Relaxed structures from a DFT study of the solute W on the (100) surface of Cu (Fm-3m); unreconstructed, with the step along [011], on the vicinal (9 -1 1) surface with terraces 11.4 Å wide, one W per 7.6 Å of step

They can include metastable forms, forms that only their symmetry keeps from distorting, and reference structures, such as a clean host or a free molecule. Many lattices were held, and may come from another functional.

A slab (80 Cu and 1 W atoms, net moment 0.2 μB), relaxed in PBEsol with the first 39 atoms held:
81
Lattice="7.5721 0 0 3.786 11.4974 0 0 0 24.2" pbc="T T F"
Cu 1.262 2.078 5.507
Cu 3.786 2.078 5.507
Cu 6.31 2.078 5.507
Cu 3.786 4.571 5.898
Cu 6.31 4.571 5.898
Cu 8.834 4.571 5.898
Cu 3.786 7.065 6.29
Cu 6.31 7.065 6.29
Cu 8.834 7.065 6.29
Cu 3.786 9.558 6.682
Cu 6.31 9.558 6.682
Cu 8.834 9.558 6.682
Cu 2.524 0.554 7.074
Cu 5.048 0.554 7.074
Cu 7.572 0.554 7.074
Cu 2.524 3.048 7.466
Cu 5.048 3.048 7.466
Cu 7.572 3.048 7.466
Cu 2.524 5.541 7.857
Cu 5.048 5.541 7.857
Cu 7.572 5.541 7.857
Cu 5.048 8.034 8.249
Cu 7.572 8.034 8.249
Cu 10.096 8.034 8.249
Cu 5.048 10.528 8.641
Cu 7.572 10.528 8.641
Cu 10.096 10.528 8.641
Cu 1.262 1.524 9.033
Cu 3.786 1.524 9.033
Cu 6.31 1.524 9.033
Cu 3.786 4.017 9.425
Cu 6.31 4.017 9.425
Cu 8.834 4.017 9.425
Cu 3.786 6.511 9.816
Cu 6.31 6.511 9.816
Cu 8.834 6.511 9.816
Cu 3.786 9.004 10.208
Cu 6.31 9.004 10.208
Cu 8.834 9.004 10.208
Cu 5.05 0 10.607
Cu 7.57 0 10.607
Cu 6.31 11.489 10.608
Cu 2.524 2.471 11.002
Cu 5.054 2.477 10.994
Cu 7.567 2.477 10.994
Cu 2.524 4.977 11.377
Cu 5.053 4.98 11.379
Cu 7.567 4.98 11.379
Cu 2.524 7.491 11.776
Cu 5.053 7.49 11.771
Cu 7.567 7.49 11.771
Cu 5.05 9.978 12.184
Cu 7.57 9.978 12.184
Cu 10.096 9.986 12.185
Cu 1.259 0.94 12.594
Cu 3.789 0.94 12.594
Cu 6.31 0.955 12.609
Cu 1.251 3.447 12.944
Cu 3.797 3.447 12.944
Cu 6.31 3.445 12.961
Cu 6.31 5.945 13.339
Cu 3.794 5.962 13.322
Cu 8.826 5.962 13.322
Cu 6.31 8.416 13.742
Cu 3.788 8.454 13.727
Cu 8.832 8.454 13.727
Cu 6.31 10.941 14.199
Cu 3.79 10.978 14.204
Cu 8.83 10.978 14.204
Cu 2.524 1.917 14.515
Cu 5.033 1.963 14.526
Cu 7.587 1.963 14.526
W 2.524 4.445 14.897
Cu 5.064 4.423 14.905
Cu 7.556 4.423 14.905
Cu 5.028 6.872 15.276
Cu 7.592 6.872 15.276
Cu 2.524 6.957 15.288
Cu 5.045 9.345 15.605
Cu 7.575 9.345 15.605
Cu 10.096 9.405 15.608

A slab (80 Cu and 1 W atoms), relaxed in PBEsol with the first 39 atoms held:
81
Lattice="7.5721 0 0 3.786 11.4974 0 0 0 24.2" pbc="T T F"
Cu 1.262 2.078 5.507
Cu 3.786 2.078 5.507
Cu 6.31 2.078 5.507
Cu 3.786 4.571 5.898
Cu 6.31 4.571 5.898
Cu 8.834 4.571 5.898
Cu 3.786 7.065 6.29
Cu 6.31 7.065 6.29
Cu 8.834 7.065 6.29
Cu 3.786 9.558 6.682
Cu 6.31 9.558 6.682
Cu 8.834 9.558 6.682
Cu 2.524 0.554 7.074
Cu 5.048 0.554 7.074
Cu 7.572 0.554 7.074
Cu 2.524 3.048 7.466
Cu 5.048 3.048 7.466
Cu 7.572 3.048 7.466
Cu 2.524 5.541 7.857
Cu 5.048 5.541 7.857
Cu 7.572 5.541 7.857
Cu 5.048 8.034 8.249
Cu 7.572 8.034 8.249
Cu 10.096 8.034 8.249
Cu 5.048 10.528 8.641
Cu 7.572 10.528 8.641
Cu 10.096 10.528 8.641
Cu 1.262 1.524 9.033
Cu 3.786 1.524 9.033
Cu 6.31 1.524 9.033
Cu 3.786 4.017 9.425
Cu 6.31 4.017 9.425
Cu 8.834 4.017 9.425
Cu 3.786 6.511 9.816
Cu 6.31 6.511 9.816
Cu 8.834 6.511 9.816
Cu 3.786 9.004 10.208
Cu 6.31 9.004 10.208
Cu 8.834 9.004 10.208
Cu 0.001 0.001 10.604
Cu 2.523 0.001 10.604
Cu 5.048 0.002 10.605
Cu 2.515 2.496 10.994
Cu 5.048 2.491 11.003
Cu 7.581 2.496 10.994
Cu 2.522 4.978 11.382
Cu 5.048 4.984 11.385
Cu 7.574 4.978 11.382
Cu 2.526 7.473 11.777
Cu 5.048 7.479 11.773
Cu 7.57 7.473 11.777
Cu 5.048 9.979 12.186
Cu 7.568 9.982 12.196
Cu 10.1 9.982 12.196
Cu 1.262 0.945 12.596
Cu 3.764 0.981 12.573
Cu 6.332 0.981 12.573
Cu 1.262 3.428 12.977
Cu 3.786 3.467 12.964
Cu 6.31 3.467 12.964
Cu 3.786 5.947 13.342
Cu 6.31 5.947 13.342
Cu 8.834 5.924 13.336
Cu 3.793 8.437 13.731
Cu 6.303 8.437 13.731
Cu 8.834 8.415 13.729
Cu 3.801 10.975 14.225
Cu 6.295 10.975 14.225
W 8.834 10.986 14.232
Cu 2.542 1.937 14.524
Cu 7.554 1.937 14.524
Cu 5.048 2.007 14.519
Cu 2.522 4.419 14.873
Cu 7.574 4.419 14.873
Cu 5.048 4.47 14.888
Cu 2.525 6.884 15.242
Cu 7.571 6.884 15.242
Cu 5.048 6.932 15.268
Cu 7.549 9.347 15.649
Cu 10.119 9.347 15.649
Cu 5.048 9.377 15.617

A slab (80 Cu and 1 W atoms, net moment 1.6 μB), relaxed in PBEsol with the first 39 atoms held:
81
Lattice="7.5721 0 0 3.786 11.4974 0 0 0 24.2" pbc="T T F"
Cu 1.262 2.078 5.507
Cu 3.786 2.078 5.507
Cu 6.31 2.078 5.507
Cu 3.786 4.571 5.898
Cu 6.31 4.571 5.898
Cu 8.834 4.571 5.898
Cu 3.786 7.065 6.29
Cu 6.31 7.065 6.29
Cu 8.834 7.065 6.29
Cu 3.786 9.558 6.682
Cu 6.31 9.558 6.682
Cu 8.834 9.558 6.682
Cu 2.524 0.554 7.074
Cu 5.048 0.554 7.074
Cu 7.572 0.554 7.074
Cu 2.524 3.048 7.466
Cu 5.048 3.048 7.466
Cu 7.572 3.048 7.466
Cu 2.524 5.541 7.857
Cu 5.048 5.541 7.857
Cu 7.572 5.541 7.857
Cu 5.048 8.034 8.249
Cu 7.572 8.034 8.249
Cu 10.096 8.034 8.249
Cu 5.048 10.528 8.641
Cu 7.572 10.528 8.641
Cu 10.096 10.528 8.641
Cu 1.262 1.524 9.033
Cu 3.786 1.524 9.033
Cu 6.31 1.524 9.033
Cu 3.786 4.017 9.425
Cu 6.31 4.017 9.425
Cu 8.834 4.017 9.425
Cu 3.786 6.511 9.816
Cu 6.31 6.511 9.816
Cu 8.834 6.511 9.816
Cu 3.786 9.004 10.208
Cu 6.31 9.004 10.208
Cu 8.834 9.004 10.208
Cu 5.049 0.002 10.609
Cu 7.571 0.002 10.609
Cu 6.31 11.496 10.609
Cu 2.524 2.49 10.995
Cu 5.051 2.484 11.008
Cu 7.569 2.484 11.008
Cu 2.524 4.971 11.385
Cu 5.051 4.978 11.384
Cu 7.569 4.978 11.384
Cu 2.524 7.468 11.764
Cu 5.055 7.478 11.763
Cu 7.565 7.478 11.763
Cu 5.05 9.989 12.187
Cu 7.571 9.989 12.187
Cu 10.096 9.988 12.189
Cu 1.265 0.96 12.586
Cu 3.783 0.96 12.586
Cu 6.31 0.954 12.6
Cu 1.259 3.451 12.966
Cu 3.789 3.451 12.966
Cu 6.31 3.467 12.973
Cu 3.796 5.937 13.331
Cu 8.824 5.937 13.331
Cu 6.31 5.965 13.363
Cu 3.796 8.433 13.693
Cu 6.31 8.446 13.72
Cu 8.824 8.433 13.693
Cu 3.792 10.99 14.231
Cu 6.31 10.985 14.199
Cu 8.829 10.99 14.231
Cu 2.524 1.942 14.5
Cu 5.044 1.962 14.506
Cu 7.576 1.962 14.506
Cu 2.524 4.406 14.866
Cu 5.051 4.45 14.878
Cu 7.569 4.45 14.878
Cu 2.524 6.86 15.23
Cu 5.034 6.94 15.283
Cu 7.586 6.94 15.283
W 10.096 9.321 15.647
Cu 5.069 9.397 15.625
Cu 7.551 9.397 15.625

A slab (81 Cu and 1 W atoms, net moment 1.9 μB), relaxed in PBEsol with the first 39 atoms held:
82
Lattice="7.5721 0 0 3.786 11.4974 0 0 0 24.2" pbc="T T F"
Cu 1.262 2.078 5.507
Cu 3.786 2.078 5.507
Cu 6.31 2.078 5.507
Cu 3.786 4.571 5.898
Cu 6.31 4.571 5.898
Cu 8.834 4.571 5.898
Cu 3.786 7.065 6.29
Cu 6.31 7.065 6.29
Cu 8.834 7.065 6.29
Cu 3.786 9.558 6.682
Cu 6.31 9.558 6.682
Cu 8.834 9.558 6.682
Cu 2.524 0.554 7.074
Cu 5.048 0.554 7.074
Cu 7.572 0.554 7.074
Cu 2.524 3.048 7.466
Cu 5.048 3.048 7.466
Cu 7.572 3.048 7.466
Cu 2.524 5.541 7.857
Cu 5.048 5.541 7.857
Cu 7.572 5.541 7.857
Cu 5.048 8.034 8.249
Cu 7.572 8.034 8.249
Cu 10.096 8.034 8.249
Cu 5.048 10.528 8.641
Cu 7.572 10.528 8.641
Cu 10.096 10.528 8.641
Cu 1.262 1.524 9.033
Cu 3.786 1.524 9.033
Cu 6.31 1.524 9.033
Cu 3.786 4.017 9.425
Cu 6.31 4.017 9.425
Cu 8.834 4.017 9.425
Cu 3.786 6.511 9.816
Cu 6.31 6.511 9.816
Cu 8.834 6.511 9.816
Cu 3.786 9.004 10.208
Cu 6.31 9.004 10.208
Cu 8.834 9.004 10.208
Cu 2.524 0.007 10.6
Cu 5.048 0.002 10.605
Cu 7.572 0.002 10.605
Cu 2.524 2.492 11.002
Cu 5.05 2.492 11.006
Cu 7.57 2.492 11.006
Cu 2.524 4.982 11.383
Cu 5.05 4.979 11.392
Cu 7.57 4.979 11.392
Cu 2.524 7.469 11.773
Cu 5.053 7.479 11.778
Cu 7.567 7.479 11.778
Cu 5.058 9.977 12.163
Cu 7.562 9.977 12.163
Cu 10.096 9.974 12.178
Cu 1.267 0.973 12.575
Cu 3.781 0.973 12.575
Cu 6.31 0.966 12.579
Cu 6.31 3.447 12.98
Cu 1.263 3.457 12.97
Cu 3.785 3.457 12.97
Cu 3.789 5.945 13.349
Cu 8.831 5.945 13.349
Cu 6.31 5.959 13.352
Cu 3.79 8.437 13.715
Cu 8.83 8.437 13.715
Cu 6.31 8.471 13.75
Cu 3.853 10.955 14.131
Cu 8.767 10.955 14.131
Cu 6.31 10.977 14.175
Cu 2.524 1.952 14.515
Cu 5.018 1.962 14.581
Cu 7.602 1.962 14.581
Cu 2.524 4.422 14.874
Cu 5.046 4.44 14.881
Cu 7.574 4.44 14.881
Cu 2.524 6.906 15.247
Cu 5.05 6.934 15.254
Cu 7.57 6.934 15.254
Cu 5.029 9.411 15.63
Cu 7.591 9.411 15.63
Cu 10.096 9.379 15.607
W 6.31 0.351 15.973

A slab (81 Cu and 1 W atoms, net moment 2.3 μB), relaxed in PBEsol with the first 39 atoms held:
82
Lattice="7.5721 0 0 3.786 11.4974 0 0 0 24.2" pbc="T T F"
Cu 1.262 2.078 5.507
Cu 3.786 2.078 5.507
Cu 6.31 2.078 5.507
Cu 3.786 4.571 5.898
Cu 6.31 4.571 5.898
Cu 8.834 4.571 5.898
Cu 3.786 7.065 6.29
Cu 6.31 7.065 6.29
Cu 8.834 7.065 6.29
Cu 3.786 9.558 6.682
Cu 6.31 9.558 6.682
Cu 8.834 9.558 6.682
Cu 2.524 0.554 7.074
Cu 5.048 0.554 7.074
Cu 7.572 0.554 7.074
Cu 2.524 3.048 7.466
Cu 5.048 3.048 7.466
Cu 7.572 3.048 7.466
Cu 2.524 5.541 7.857
Cu 5.048 5.541 7.857
Cu 7.572 5.541 7.857
Cu 5.048 8.034 8.249
Cu 7.572 8.034 8.249
Cu 10.096 8.034 8.249
Cu 5.048 10.528 8.641
Cu 7.572 10.528 8.641
Cu 10.096 10.528 8.641
Cu 1.262 1.524 9.033
Cu 3.786 1.524 9.033
Cu 6.31 1.524 9.033
Cu 3.786 4.017 9.425
Cu 6.31 4.017 9.425
Cu 8.834 4.017 9.425
Cu 3.786 6.511 9.816
Cu 6.31 6.511 9.816
Cu 8.834 6.511 9.816
Cu 3.786 9.004 10.208
Cu 6.31 9.004 10.208
Cu 8.834 9.004 10.208
Cu 0.001 0 10.608
Cu 2.523 0 10.608
Cu 8.834 11.492 10.6
Cu 2.523 2.483 11.014
Cu 5.048 2.486 11.004
Cu 7.573 2.483 11.014
Cu 2.523 4.972 11.391
Cu 5.048 4.976 11.381
Cu 7.573 4.972 11.391
Cu 2.524 7.476 11.776
Cu 5.048 7.483 11.769
Cu 7.572 7.476 11.776
Cu 5.048 9.977 12.184
Cu 7.572 9.981 12.182
Cu 10.096 9.981 12.182
Cu 1.262 0.95 12.594
Cu 3.795 0.946 12.583
Cu 6.301 0.946 12.583
Cu 1.262 3.447 12.992
Cu 3.787 3.453 12.97
Cu 6.31 3.453 12.97
Cu 3.793 5.948 13.329
Cu 6.303 5.948 13.329
Cu 8.834 5.94 13.341
Cu 3.787 8.44 13.721
Cu 6.309 8.44 13.721
Cu 8.834 8.446 13.719
Cu 3.783 10.956 14.197
Cu 6.313 10.956 14.197
Cu 8.834 10.979 14.202
Cu 2.585 1.887 14.537
Cu 5.048 1.948 14.516
Cu 7.511 1.887 14.537
Cu 5.048 4.437 14.893
Cu 2.583 4.481 14.936
Cu 7.513 4.481 14.936
Cu 5.048 6.891 15.248
Cu 2.53 6.918 15.251
Cu 7.566 6.918 15.251
Cu 5.048 9.345 15.597
Cu 7.576 9.361 15.594
Cu 10.092 9.361 15.594
W 1.262 2.947 16.265
